Relaxed structures from a DFT study of these cases:
- Si2H6 adsorbed on bare Si0.5Ge0.5(100), with buckled dimers (p(2×2))
- the reaction Si2H6 → SiH2(SiH3)* + H* on bare Si0.5Ge0.5(100), with buckled dimers (p(2×2))
- the reaction Si2H6 → SiH3* + SiH3* on bare Si0.5Ge0.5(100), with buckled dimers (p(2×2))

They can include metastable forms and reference structures, such as a clean host or a free molecule. Learned potentials proposed many of the starting structures, and made any amorphous part.

A slab (Ge28H22Si30), relaxed in r2SCAN+rVV10 with the first 32 atoms held:
80
Lattice="11.0667 0 0 0 11.0667 0 0 0 27.5" pbc="T T F"
H 3.598 0.842 6.015
H 9.121 0.841 6.006
H 4.704 1.916 6.021
H 10.257 1.954 6.036
H 0.807 3.582 6.037
H 6.372 3.599 6.017
H 1.93 4.685 6.029
H 7.483 4.721 6.046
H 9.133 6.326 6.044
H 3.584 6.371 6
H 4.724 7.488 6.036
H 10.237 7.505 6.044
H 0.831 9.102 6.049
H 6.342 9.119 6.042
H 1.928 10.234 6.017
H 7.467 10.225 6.018
Ge 2.767 0 6.959
Ge 8.3 0 6.959
Si 0 2.767 6.959
Ge 5.533 2.767 6.959
Ge 2.767 5.533 6.959
Si 8.3 5.533 6.959
Si 0 8.3 6.959
Si 5.533 8.3 6.959
Si 1.383 1.383 8.343
Ge 6.917 1.383 8.343
Si 4.15 4.15 8.343
Ge 9.683 4.15 8.343
Si 1.383 6.917 8.343
Si 6.917 6.917 8.343
Ge 4.15 9.683 8.343
Ge 9.683 9.683 8.343
Si 5.542 0 9.726
Si 2.721 2.82 9.676
Si 0.043 5.514 9.695
Ge 5.527 5.532 9.715
Ge 2.761 8.266 9.745
Si 8.246 8.318 9.683
Ge 0.016 0.026 9.769
Ge 8.353 2.714 9.785
Ge 4.09 1.396 11.014
Si 6.957 4.165 11.021
Ge 9.681 6.936 10.963
Si 1.354 4.131 11.127
Si 1.424 9.687 11.076
Si 9.729 1.368 11.241
Ge 4.165 6.906 11.231
Ge 6.891 9.68 11.169
Si 8.275 5.571 12.299
Si 2.758 0.001 12.416
Ge 5.577 2.803 12.386
Ge 11.043 8.331 12.391
Si 0.08 2.717 12.57
Ge 2.684 5.51 12.618
Si 5.517 8.325 12.635
Ge 8.388 10.988 12.651
Ge 9.656 4.231 13.738
Si 7.048 6.936 13.819
Si 1.453 1.264 13.897
Si 3.99 9.656 13.916
Ge 6.881 1.377 13.957
Ge 4.027 3.982 14.006
Ge 1.391 7.094 13.996
Si 9.744 9.507 13.988
Si 6.062 4.986 14.608
Si 4.733 0.639 14.663
Si 10.384 6.238 14.805
Ge 7.803 3.353 15.09
Si 0.498 10.528 15.098
Ge 3.085 2.214 15.502
Ge 8.646 7.859 15.484
Ge 2.329 8.82 15.56
H 10.825 5.424 16.42
H 0.069 11.035 16.442
Si 8.601 3.245 17.334
H 9.27 1.933 17.532
Si 10.211 4.909 17.753
H 7.52 3.394 18.345
H 9.682 6.122 18.415
H 0.333 4.39 18.475

A slab (Ge28H22Si30), relaxed in r2SCAN+rVV10 with the first 32 atoms held:
80
Lattice="11.0667 0 0 0 11.0667 0 0 0 27.5" pbc="T T F"
H 3.598 0.842 6.015
H 9.121 0.841 6.006
H 4.704 1.916 6.021
H 10.257 1.954 6.036
H 0.807 3.582 6.037
H 6.372 3.599 6.017
H 1.93 4.685 6.029
H 7.483 4.721 6.046
H 9.133 6.326 6.044
H 3.584 6.371 6
H 4.724 7.488 6.036
H 10.237 7.505 6.044
H 0.831 9.102 6.049
H 6.342 9.119 6.042
H 1.928 10.234 6.017
H 7.467 10.225 6.018
Ge 2.767 0 6.959
Ge 8.3 0 6.959
Si 0 2.767 6.959
Ge 5.533 2.767 6.959
Ge 2.767 5.533 6.959
Si 8.3 5.533 6.959
Si 0 8.3 6.959
Si 5.533 8.3 6.959
Si 1.383 1.383 8.343
Ge 6.917 1.383 8.343
Si 4.15 4.15 8.343
Ge 9.683 4.15 8.343
Si 1.383 6.917 8.343
Si 6.917 6.917 8.343
Ge 4.15 9.683 8.343
Ge 9.683 9.683 8.343
Si 2.715 2.819 9.667
Si 0.039 5.527 9.705
Ge 5.543 5.527 9.72
Ge 2.769 8.258 9.74
Si 8.24 8.324 9.691
Si 5.546 11.053 9.716
Ge 0.005 0.031 9.764
Ge 8.345 2.724 9.789
Ge 4.11 1.404 10.972
Ge 9.643 6.921 10.984
Si 1.419 9.684 11.05
Si 1.353 4.134 11.128
Si 6.956 4.161 11.054
Si 9.718 1.369 11.239
Ge 4.187 6.911 11.228
Ge 6.89 9.679 11.191
Si 2.808 11.026 12.339
Ge 5.578 2.755 12.362
Si 8.285 5.546 12.374
Ge 11.065 8.32 12.394
Si 0.03 2.762 12.564
Ge 2.723 5.493 12.6
Si 5.531 8.308 12.668
Ge 8.334 11.058 12.675
Si 1.455 1.272 13.778
Ge 9.592 4.159 13.89
Si 7.042 6.906 13.885
Si 4.041 9.739 13.872
Ge 6.886 1.504 13.987
Ge 4.165 4.042 13.954
Ge 1.42 7.038 14.009
Si 9.65 9.51 13.995
Si 0.669 10.299 14.627
Si 6.274 4.845 14.668
Si 10.371 6.256 14.676
Si 5.047 0.416 15.099
Ge 3.266 2.097 15.16
Ge 7.89 3.235 15.527
Ge 8.685 7.823 15.504
Ge 2.404 8.811 15.478
H 1.397 3.833 17.04
Si 2.433 2.791 17.271
H 6.487 9.755 17.333
Si 5.547 10.908 17.311
H 6.187 1 17.988
H 1.817 1.641 17.981
H 3.526 3.359 18.099
H 4.314 10.545 18.055

A slab (Ge28H22Si30), relaxed in r2SCAN+rVV10 with the first 32 atoms held:
80
Lattice="11.0667 0 0 0 11.0667 0 0 0 27.5" pbc="T T F"
H 3.598 0.842 6.015
H 9.121 0.841 6.006
H 4.704 1.916 6.021
H 10.257 1.954 6.036
H 0.807 3.582 6.037
H 6.372 3.599 6.017
H 1.93 4.685 6.029
H 7.483 4.721 6.046
H 9.133 6.326 6.044
H 3.584 6.371 6
H 4.724 7.488 6.036
H 10.237 7.505 6.044
H 0.831 9.102 6.049
H 6.342 9.119 6.042
H 1.928 10.234 6.017
H 7.467 10.225 6.018
Ge 2.767 0 6.959
Ge 8.3 0 6.959
Si 0 2.767 6.959
Ge 5.533 2.767 6.959
Ge 2.767 5.533 6.959
Si 8.3 5.533 6.959
Si 0 8.3 6.959
Si 5.533 8.3 6.959
Si 1.383 1.383 8.343
Ge 6.917 1.383 8.343
Si 4.15 4.15 8.343
Ge 9.683 4.15 8.343
Si 1.383 6.917 8.343
Si 6.917 6.917 8.343
Ge 4.15 9.683 8.343
Ge 9.683 9.683 8.343
Si 2.712 2.818 9.67
Si 0.044 5.53 9.708
Ge 5.554 5.512 9.731
Ge 2.776 8.252 9.738
Si 8.246 8.32 9.687
Si 5.539 11.051 9.713
Ge 11.063 0.047 9.756
Ge 8.344 2.725 9.789
Ge 4.119 1.411 10.979
Ge 9.627 6.903 10.992
Si 1.417 9.699 11.017
Si 1.356 4.141 11.129
Si 6.96 4.136 11.082
Si 9.724 1.389 11.241
Ge 4.185 6.899 11.231
Ge 6.89 9.678 11.169
Si 2.762 11.059 12.33
Ge 5.506 2.788 12.41
Si 8.266 5.556 12.401
Ge 11.06 8.355 12.351
Ge 8.308 0.01 12.641
Si 0.025 2.791 12.575
Ge 2.77 5.44 12.614
Si 5.579 8.271 12.646
Si 1.509 1.383 13.816
Si 4.123 9.766 13.789
Ge 9.569 4.156 13.924
Si 7.005 6.833 13.907
Ge 1.346 6.968 13.896
Ge 6.968 1.553 14.036
Ge 4.187 4.024 14.032
Si 9.598 9.514 13.952
Si 4.847 0.747 14.642
Si 0.519 10.496 14.58
Si 10.302 6.264 14.69
Si 6.064 5.048 15.139
Ge 2.285 8.895 15.085
Ge 3.131 2.25 15.494
Ge 8.633 7.855 15.475
Ge 7.86 3.31 15.591
H 5.637 5.554 16.482
H 0.504 6.087 17.245
H 3.917 7.576 17.433
Si 2.671 8.387 17.375
H 2.875 9.644 18.144
Si 0.84 7.189 18.196
H 10.73 8.085 18.307
H 1.139 6.587 19.52

A slab (Ge28H22Si30), relaxed in r2SCAN+rVV10 with the first 32 atoms held:
80
Lattice="11.0667 0 0 0 11.0667 0 0 0 27.5" pbc="T T F"
H 3.598 0.842 6.015
H 9.121 0.841 6.006
H 4.704 1.916 6.021
H 10.257 1.954 6.036
H 0.807 3.582 6.037
H 6.372 3.599 6.017
H 1.93 4.685 6.029
H 7.483 4.721 6.046
H 9.133 6.326 6.044
H 3.584 6.371 6
H 4.724 7.488 6.036
H 10.237 7.505 6.044
H 0.831 9.102 6.049
H 6.342 9.119 6.042
H 1.928 10.234 6.017
H 7.467 10.225 6.018
Ge 2.767 0 6.959
Ge 8.3 0 6.959
Si 0 2.767 6.959
Ge 5.533 2.767 6.959
Ge 2.767 5.533 6.959
Si 8.3 5.533 6.959
Si 0 8.3 6.959
Si 5.533 8.3 6.959
Si 1.383 1.383 8.343
Ge 6.917 1.383 8.343
Si 4.15 4.15 8.343
Ge 9.683 4.15 8.343
Si 1.383 6.917 8.343
Si 6.917 6.917 8.343
Ge 4.15 9.683 8.343
Ge 9.683 9.683 8.343
Si 2.713 2.823 9.672
Si 0.042 5.516 9.698
Ge 5.548 5.515 9.727
Ge 2.766 8.264 9.737
Si 8.247 8.317 9.688
Si 5.542 11.061 9.718
Ge 11.065 0.041 9.761
Ge 8.35 2.719 9.791
Ge 4.1 1.405 10.984
Ge 9.646 6.899 10.973
Si 1.405 9.686 11.039
Si 1.347 4.134 11.136
Si 6.957 4.139 11.068
Ge 4.181 6.911 11.22
Ge 6.903 9.693 11.174
Si 9.729 1.386 11.253
Si 2.729 0.021 12.339
Ge 11.013 8.343 12.346
Ge 5.534 2.777 12.412
Si 8.278 5.545 12.373
Si 0.05 2.761 12.601
Ge 2.734 5.487 12.6
Si 5.549 8.308 12.629
Ge 8.352 11.046 12.669
Si 4.086 9.793 13.794
Si 1.496 1.322 13.859
Ge 9.594 4.175 13.9
Si 7.038 6.916 13.872
Ge 1.348 7.023 13.925
Ge 6.975 1.519 14.039
Ge 4.086 4.022 14.041
Si 9.724 9.529 13.953
Si 4.831 0.759 14.666
Si 6.2 4.878 14.656
Si 10.305 6.295 14.685
Si 0.447 10.625 15.049
Ge 2.253 8.961 15.133
Ge 3.1 2.248 15.516
Ge 8.663 7.893 15.476
Ge 7.874 3.314 15.552
H 4.083 7.287 17.112
Si 11.002 0.101 17.268
H 9.915 1.116 17.302
Si 2.992 8.282 17.285
H 1.127 0.644 17.969
H 1.873 7.658 18.036
H 3.512 9.449 18.042
H 10.544 9.948 17.982

A slab (Ge28H22Si30), relaxed in r2SCAN+rVV10 with the first 32 atoms held:
80
Lattice="11.0667 0 0 0 11.0667 0 0 0 27.5" pbc="T T F"
H 3.598 0.842 6.015
H 9.121 0.841 6.006
H 4.704 1.916 6.021
H 10.257 1.954 6.036
H 0.807 3.582 6.037
H 6.372 3.599 6.017
H 1.93 4.685 6.029
H 7.483 4.721 6.046
H 9.133 6.326 6.044
H 3.584 6.371 6
H 4.724 7.488 6.036
H 10.237 7.505 6.044
H 0.831 9.102 6.049
H 6.342 9.119 6.042
H 1.928 10.234 6.017
H 7.467 10.225 6.018
Ge 2.767 0 6.959
Ge 8.3 0 6.959
Si 0 2.767 6.959
Ge 5.533 2.767 6.959
Ge 2.767 5.533 6.959
Si 8.3 5.533 6.959
Si 0 8.3 6.959
Si 5.533 8.3 6.959
Si 1.383 1.383 8.343
Ge 6.917 1.383 8.343
Si 4.15 4.15 8.343
Ge 9.683 4.15 8.343
Si 1.383 6.917 8.343
Si 6.917 6.917 8.343
Ge 4.15 9.683 8.343
Ge 9.683 9.683 8.343
Si 2.712 2.822 9.668
Si 0.045 5.531 9.711
Ge 5.551 5.515 9.727
Ge 2.774 8.253 9.74
Si 8.253 8.317 9.69
Si 5.542 11.049 9.709
Ge 11.057 0.045 9.757
Ge 8.339 2.728 9.792
Ge 4.133 1.422 10.965
Ge 9.637 6.905 11.007
Si 1.416 9.701 11.019
Si 1.354 4.142 11.133
Si 6.956 4.148 11.08
Si 9.717 1.386 11.242
Ge 4.178 6.891 11.231
Ge 6.895 9.674 11.163
Si 2.764 0.014 12.3
Ge 5.523 2.784 12.398
Si 8.265 5.556 12.409
Ge 0.017 8.35 12.382
Ge 8.301 0.007 12.646
Si 0.019 2.788 12.572
Ge 2.777 5.424 12.628
Si 5.582 8.262 12.631
Si 4.106 9.766 13.721
Si 1.514 1.386 13.801
Ge 9.543 4.126 13.932
Si 6.992 6.823 13.916
Ge 1.342 6.929 13.95
Ge 6.926 1.55 14.003
Ge 4.186 3.98 14.031
Si 9.596 9.514 13.96
Si 0.519 10.505 14.562
Si 10.271 6.238 14.694
Si 4.86 0.638 14.786
Ge 2.294 8.909 15.046
Si 6.057 5.021 15.139
Ge 3.104 2.233 15.524
Ge 8.629 7.846 15.47
Ge 7.838 3.267 15.602
H 5.373 10.903 16.331
H 5.623 5.537 16.478
Si 3.041 8.843 17.309
H 3.604 7.501 17.61
Si 4.77 10.397 17.676
H 1.956 9.143 18.28
H 5.971 9.79 18.303
H 4.369 0.565 18.386

A slab (Ge28H22Si30), relaxed in r2SCAN+rVV10 with the first 32 atoms held:
80
Lattice="11.0667 0 0 0 11.0667 0 0 0 27.5" pbc="T T F"
H 3.598 0.842 6.015
H 9.121 0.841 6.006
H 4.704 1.916 6.021
H 10.257 1.954 6.036
H 0.807 3.582 6.037
H 6.372 3.599 6.017
H 1.93 4.685 6.029
H 7.483 4.721 6.046
H 9.133 6.326 6.044
H 3.584 6.371 6
H 4.724 7.488 6.036
H 10.237 7.505 6.044
H 0.831 9.102 6.049
H 6.342 9.119 6.042
H 1.928 10.234 6.017
H 7.467 10.225 6.018
Ge 2.767 0 6.959
Ge 8.3 0 6.959
Si 0 2.767 6.959
Ge 5.533 2.767 6.959
Ge 2.767 5.533 6.959
Si 8.3 5.533 6.959
Si 0 8.3 6.959
Si 5.533 8.3 6.959
Si 1.383 1.383 8.343
Ge 6.917 1.383 8.343
Si 4.15 4.15 8.343
Ge 9.683 4.15 8.343
Si 1.383 6.917 8.343
Si 6.917 6.917 8.343
Ge 4.15 9.683 8.343
Ge 9.683 9.683 8.343
Si 2.706 2.831 9.669
Si 0.032 5.53 9.709
Ge 5.544 5.51 9.734
Ge 2.769 8.261 9.736
Si 8.251 8.315 9.69
Si 5.555 11.048 9.709
Ge 0.005 0.043 9.756
Ge 8.337 2.726 9.79
Ge 4.095 1.382 10.947
Ge 9.636 6.911 11.003
Si 1.384 9.665 11.034
Si 6.958 4.143 11.093
Si 1.354 4.155 11.139
Si 9.727 1.392 11.226
Ge 4.181 6.904 11.222
Ge 6.904 9.679 11.177
Si 2.77 11.031 12.304
Ge 5.499 2.742 12.389
Si 8.288 5.529 12.415
Ge 11.064 8.315 12.388
Si 11.064 2.811 12.569
Ge 2.678 5.561 12.625
Si 5.561 8.286 12.635
Ge 8.387 11.033 12.643
Si 1.437 1.301 13.712
Si 4.028 9.678 13.813
Ge 9.643 4.269 13.927
Si 7.086 6.959 13.921
Ge 7.034 1.528 14.003
Ge 4.169 4.139 13.965
Ge 1.327 7.088 14.006
Si 9.698 9.501 13.973
Si 4.992 0.55 14.603
Si 6.312 4.904 14.672
Si 0.645 10.42 14.756
Ge 3.23 2.157 15.074
Si 10.516 6.142 15.164
Ge 7.935 3.297 15.518
Ge 8.723 7.876 15.542
Ge 2.411 8.827 15.498
H 0.156 0.151 16.34
H 10.942 5.638 16.509
Si 2.405 2.279 17.304
H 1.749 3.6 17.494
Si 0.764 0.64 17.689
H 3.469 2.115 18.329
H 1.251 10.473 18.344
H 10.632 1.17 18.386

A slab (Ge28H22Si30), relaxed in r2SCAN+rVV10 with the first 32 atoms held:
80
Lattice="11.0667 0 0 0 11.0667 0 0 0 27.5" pbc="T T F"
H 3.598 0.842 6.015
H 9.121 0.841 6.006
H 4.704 1.916 6.021
H 10.257 1.954 6.036
H 0.807 3.582 6.037
H 6.372 3.599 6.017
H 1.93 4.685 6.029
H 7.483 4.721 6.046
H 9.133 6.326 6.044
H 3.584 6.371 6
H 4.724 7.488 6.036
H 10.237 7.505 6.044
H 0.831 9.102 6.049
H 6.342 9.119 6.042
H 1.928 10.234 6.017
H 7.467 10.225 6.018
Ge 2.767 0 6.959
Ge 8.3 0 6.959
Si 0 2.767 6.959
Ge 5.533 2.767 6.959
Ge 2.767 5.533 6.959
Si 8.3 5.533 6.959
Si 0 8.3 6.959
Si 5.533 8.3 6.959
Si 1.383 1.383 8.343
Ge 6.917 1.383 8.343
Si 4.15 4.15 8.343
Ge 9.683 4.15 8.343
Si 1.383 6.917 8.343
Si 6.917 6.917 8.343
Ge 4.15 9.683 8.343
Ge 9.683 9.683 8.343
Si 2.711 2.826 9.67
Si 0.043 5.522 9.701
Ge 5.545 5.522 9.721
Ge 2.772 8.256 9.741
Si 8.242 8.324 9.687
Si 5.54 11.062 9.718
Ge 0.004 0.031 9.762
Ge 8.347 2.719 9.79
Ge 4.105 1.417 10.98
Ge 9.649 6.918 10.972
Si 1.424 9.69 11.044
Si 1.349 4.138 11.136
Si 6.958 4.154 11.056
Si 9.726 1.372 11.241
Ge 4.184 6.9 11.229
Ge 6.887 9.682 11.177
Si 2.775 11.061 12.348
Ge 5.563 2.776 12.394
Si 8.288 5.55 12.36
Ge 0.004 8.316 12.378
Si 0.042 2.75 12.575
Ge 2.74 5.472 12.615
Si 5.536 8.307 12.648
Ge 8.34 11.042 12.66
Si 1.492 1.325 13.841
Si 4.023 9.729 13.834
Ge 9.595 4.16 13.873
Si 7.022 6.884 13.862
Ge 6.934 1.51 13.994
Ge 4.072 3.963 14.032
Ge 1.444 7.049 13.998
Si 9.657 9.496 13.971
Si 6.185 4.833 14.629
Si 0.658 10.348 14.596
Si 10.397 6.25 14.655
Si 4.87 0.611 14.813
Ge 7.865 3.288 15.52
Ge 8.696 7.792 15.462
Ge 2.389 8.85 15.469
Ge 3.091 2.205 15.551
H 5.917 8.908 16.19
H 5.216 0.149 16.498
H 8.899 0.098 16.453
Si 6.001 10.029 17.149
Si 8.126 10.854 17.679
H 5.167 9.753 18.346
H 7.929 1.019 18.483
H 8.826 9.832 18.494

A slab (Ge28H22Si30), relaxed in r2SCAN+rVV10 with the first 32 atoms held:
80
Lattice="11.0667 0 0 0 11.0667 0 0 0 27.5" pbc="T T F"
H 3.598 0.842 6.015
H 9.121 0.841 6.006
H 4.704 1.916 6.021
H 10.257 1.954 6.036
H 0.807 3.582 6.037
H 6.372 3.599 6.017
H 1.93 4.685 6.029
H 7.483 4.721 6.046
H 9.133 6.326 6.044
H 3.584 6.371 6
H 4.724 7.488 6.036
H 10.237 7.505 6.044
H 0.831 9.102 6.049
H 6.342 9.119 6.042
H 1.928 10.234 6.017
H 7.467 10.225 6.018
Ge 2.767 0 6.959
Ge 8.3 0 6.959
Si 0 2.767 6.959
Ge 5.533 2.767 6.959
Ge 2.767 5.533 6.959
Si 8.3 5.533 6.959
Si 0 8.3 6.959
Si 5.533 8.3 6.959
Si 1.383 1.383 8.343
Ge 6.917 1.383 8.343
Si 4.15 4.15 8.343
Ge 9.683 4.15 8.343
Si 1.383 6.917 8.343
Si 6.917 6.917 8.343
Ge 4.15 9.683 8.343
Ge 9.683 9.683 8.343
Si 2.711 2.826 9.673
Si 0.042 5.525 9.702
Ge 5.544 5.517 9.725
Ge 2.77 8.255 9.741
Si 8.241 8.324 9.685
Si 5.541 11.061 9.717
Ge 0.007 0.037 9.759
Ge 8.348 2.717 9.79
Ge 4.106 1.412 10.983
Ge 9.651 6.927 10.972
Si 1.423 9.696 11.04
Si 1.348 4.139 11.138
Si 6.964 4.151 11.06
Si 9.729 1.374 11.241
Ge 4.177 6.894 11.231
Ge 6.886 9.679 11.175
Ge 5.552 2.778 12.406
Si 8.295 5.549 12.355
Ge 0.006 8.336 12.369
Si 2.781 11.056 12.356
Si 0.04 2.757 12.58
Ge 2.718 5.485 12.627
Si 5.54 8.293 12.64
Ge 8.35 11.033 12.651
Si 1.487 1.316 13.833
Ge 9.587 4.179 13.86
Si 7.028 6.877 13.859
Si 4.038 9.697 13.854
Ge 6.972 1.493 14.024
Ge 4.064 3.982 14.04
Ge 1.388 7.077 13.959
Si 9.643 9.485 13.982
Si 4.853 0.654 14.644
Si 6.186 4.836 14.633
Si 0.644 10.341 14.598
Si 10.403 6.216 14.816
Ge 3.13 2.161 15.501
Ge 7.882 3.301 15.515
Ge 8.638 7.825 15.516
Ge 2.364 8.832 15.477
H 1.959 5.006 16.356
H 10.851 1.961 16.465
H 10.693 5.646 16.509
Si 0.777 4.894 17.238
Si 0.041 2.721 17.712
H 1.108 2.062 18.506
H 9.872 2.818 18.525
H 0.964 5.727 18.452

A slab (Ge28H22Si30), relaxed in r2SCAN+rVV10 with the first 32 atoms held:
80
Lattice="11.0667 0 0 0 11.0667 0 0 0 27.5" pbc="T T F"
H 3.598 0.842 6.015
H 9.121 0.841 6.006
H 4.704 1.916 6.021
H 10.257 1.954 6.036
H 0.807 3.582 6.037
H 6.372 3.599 6.017
H 1.93 4.685 6.029
H 7.483 4.721 6.046
H 9.133 6.326 6.044
H 3.584 6.371 6
H 4.724 7.488 6.036
H 10.237 7.505 6.044
H 0.831 9.102 6.049
H 6.342 9.119 6.042
H 1.928 10.234 6.017
H 7.467 10.225 6.018
Ge 2.767 0 6.959
Ge 8.3 0 6.959
Si 0 2.767 6.959
Ge 5.533 2.767 6.959
Ge 2.767 5.533 6.959
Si 8.3 5.533 6.959
Si 0 8.3 6.959
Si 5.533 8.3 6.959
Si 1.383 1.383 8.343
Ge 6.917 1.383 8.343
Si 4.15 4.15 8.343
Ge 9.683 4.15 8.343
Si 1.383 6.917 8.343
Si 6.917 6.917 8.343
Ge 4.15 9.683 8.343
Ge 9.683 9.683 8.343
Si 5.529 0.001 9.726
Si 2.714 2.82 9.672
Si 0.052 5.51 9.695
Ge 5.547 5.526 9.719
Ge 2.767 8.259 9.741
Si 8.238 8.327 9.685
Ge 0.007 0.025 9.768
Ge 8.347 2.727 9.785
Ge 9.647 6.901 10.947
Ge 4.091 1.415 11.008
Si 1.359 4.134 11.137
Si 6.94 4.14 11.057
Si 1.436 9.693 11.065
Si 9.728 1.382 11.229
Ge 4.184 6.906 11.221
Ge 6.886 9.686 11.178
Si 8.288 5.546 12.337
Ge 11.05 8.293 12.349
Ge 5.575 2.764 12.411
Si 2.782 11.045 12.401
Ge 8.303 0.038 12.643
Si 0.057 2.737 12.573
Ge 2.766 5.46 12.609
Si 5.5 8.341 12.646
Si 6.942 6.842 13.802
Si 1.519 1.358 13.89
Ge 9.585 4.131 13.851
Si 9.725 9.613 13.873
Si 4.072 9.788 13.895
Ge 6.862 1.487 14.024
Ge 4.073 3.948 14.049
Ge 1.492 7.072 13.968
Si 6.189 4.783 14.646
Si 10.529 6.134 14.648
Si 0.727 10.38 14.631
Si 4.982 0.496 15.141
Ge 8.776 7.765 15.085
Ge 7.88 3.252 15.513
Ge 2.429 8.831 15.475
Ge 3.151 2.186 15.566
H 5.413 11.052 16.48
H 10.599 10.604 17.15
Si 8.402 8.342 17.361
H 7.183 9.191 17.411
Si 10.278 9.513 18.12
H 8.17 7.115 18.169
H 0.377 8.599 18.192
H 10.04 10.13 19.45

A slab (Ge28H22Si30), relaxed in r2SCAN+rVV10 with the first 32 atoms held:
80
Lattice="11.0667 0 0 0 11.0667 0 0 0 27.5" pbc="T T F"
H 3.598 0.842 6.015
H 9.121 0.841 6.006
H 4.704 1.916 6.021
H 10.257 1.954 6.036
H 0.807 3.582 6.037
H 6.372 3.599 6.017
H 1.93 4.685 6.029
H 7.483 4.721 6.046
H 9.133 6.326 6.044
H 3.584 6.371 6
H 4.724 7.488 6.036
H 10.237 7.505 6.044
H 0.831 9.102 6.049
H 6.342 9.119 6.042
H 1.928 10.234 6.017
H 7.467 10.225 6.018
Ge 2.767 0 6.959
Ge 8.3 0 6.959
Si 0 2.767 6.959
Ge 5.533 2.767 6.959
Ge 2.767 5.533 6.959
Si 8.3 5.533 6.959
Si 0 8.3 6.959
Si 5.533 8.3 6.959
Si 1.383 1.383 8.343
Ge 6.917 1.383 8.343
Si 4.15 4.15 8.343
Ge 9.683 4.15 8.343
Si 1.383 6.917 8.343
Si 6.917 6.917 8.343
Ge 4.15 9.683 8.343
Ge 9.683 9.683 8.343
Si 2.714 2.82 9.673
Si 0.045 5.524 9.703
Ge 5.536 5.528 9.721
Ge 2.773 8.256 9.745
Si 8.244 8.321 9.686
Si 5.541 11.052 9.713
Ge 0.01 0.03 9.767
Ge 8.345 2.726 9.784
Ge 4.095 1.384 10.976
Si 6.941 4.145 11.046
Ge 9.644 6.912 10.976
Si 1.365 4.152 11.138
Si 1.418 9.677 11.059
Si 9.731 1.389 11.232
Ge 4.18 6.907 11.243
Ge 6.885 9.676 11.175
Si 8.24 5.573 12.339
Ge 5.496 2.792 12.356
Ge 11.045 8.321 12.392
Si 2.762 11.053 12.375
Si 0.051 2.766 12.567
Ge 2.74 5.482 12.643
Ge 8.35 11.049 12.631
Si 5.547 8.307 12.665
Ge 9.639 4.254 13.814
Si 1.507 1.367 13.858
Ge 6.885 1.468 13.942
Si 7.034 6.881 13.875
Si 4.035 9.712 13.877
Ge 4.169 4.005 13.992
Ge 1.434 7.072 14.016
Si 9.664 9.542 13.984
Si 0.662 10.397 14.616
Si 4.77 0.698 14.665
Si 10.361 6.352 14.683
Si 6.009 5.123 15.091
Ge 7.759 3.406 15.172
Ge 3.126 2.274 15.514
Ge 8.646 7.878 15.478
Ge 2.366 8.867 15.502
H 9.527 1.652 17.137
Si 8.55 2.758 17.314
Si 5.523 5.697 17.306
H 4.645 6.897 17.336
H 9.227 3.906 17.969
H 4.817 4.568 17.967
H 6.768 5.988 18.064
H 7.428 2.288 18.165

A slab (Ge28H22Si30), relaxed in r2SCAN+rVV10 with the first 32 atoms held:
80
Lattice="11.0667 0 0 0 11.0667 0 0 0 27.5" pbc="T T F"
H 3.598 0.842 6.015
H 9.121 0.841 6.005
H 4.704 1.916 6.021
H 10.257 1.954 6.036
H 0.807 3.582 6.037
H 6.372 3.599 6.016
H 1.93 4.685 6.029
H 7.483 4.721 6.046
H 9.133 6.326 6.044
H 3.584 6.371 6
H 4.724 7.488 6.036
H 10.237 7.505 6.044
H 0.831 9.102 6.049
H 6.342 9.119 6.042
H 1.928 10.234 6.016
H 7.467 10.225 6.018
Ge 2.767 0 6.959
Ge 8.3 0 6.959
Si 0 2.767 6.959
Ge 5.533 2.767 6.959
Ge 2.767 5.533 6.959
Si 8.3 5.533 6.959
Si 0 8.3 6.959
Si 5.533 8.3 6.959
Si 1.383 1.383 8.343
Ge 6.917 1.383 8.343
Si 4.15 4.15 8.343
Ge 9.683 4.15 8.343
Si 1.383 6.917 8.343
Si 6.917 6.917 8.343
Ge 4.15 9.683 8.343
Ge 9.683 9.683 8.343
Si 2.712 2.823 9.672
Si 0.042 5.517 9.699
Ge 5.548 5.516 9.727
Ge 2.765 8.264 9.737
Si 8.247 8.317 9.688
Si 5.543 11.061 9.717
Ge 11.065 0.042 9.761
Ge 8.35 2.719 9.791
Ge 4.102 1.405 10.982
Ge 9.648 6.9 10.974
Si 1.406 9.688 11.038
Si 1.346 4.134 11.136
Si 6.957 4.141 11.067
Ge 4.181 6.911 11.22
Ge 6.902 9.692 11.174
Si 9.728 1.385 11.253
Si 2.733 0.021 12.337
Ge 11.015 8.346 12.347
Ge 5.534 2.779 12.41
Si 8.278 5.546 12.372
Si 0.049 2.761 12.6
Ge 2.733 5.487 12.6
Si 5.549 8.308 12.629
Ge 8.35 11.046 12.669
Si 4.083 9.788 13.795
Si 1.498 1.321 13.855
Ge 9.59 4.17 13.9
Si 7.037 6.915 13.871
Ge 1.344 7.021 13.925
Ge 6.967 1.517 14.036
Ge 4.086 4.02 14.039
Si 9.724 9.531 13.954
Si 4.826 0.754 14.668
Si 6.199 4.877 14.655
Si 10.3 6.29 14.681
Si 0.449 10.627 15.048
Ge 2.249 8.957 15.134
Ge 3.097 2.248 15.514
Ge 8.663 7.893 15.474
Ge 7.87 3.309 15.551
H 4 7.213 17.129
Si 11.022 0.146 17.261
H 10.135 1.34 17.278
Si 2.996 8.298 17.288
H 10.327 10.085 17.935
H 1.198 0.456 18.013
H 3.628 9.449 17.981
H 1.856 7.795 18.096
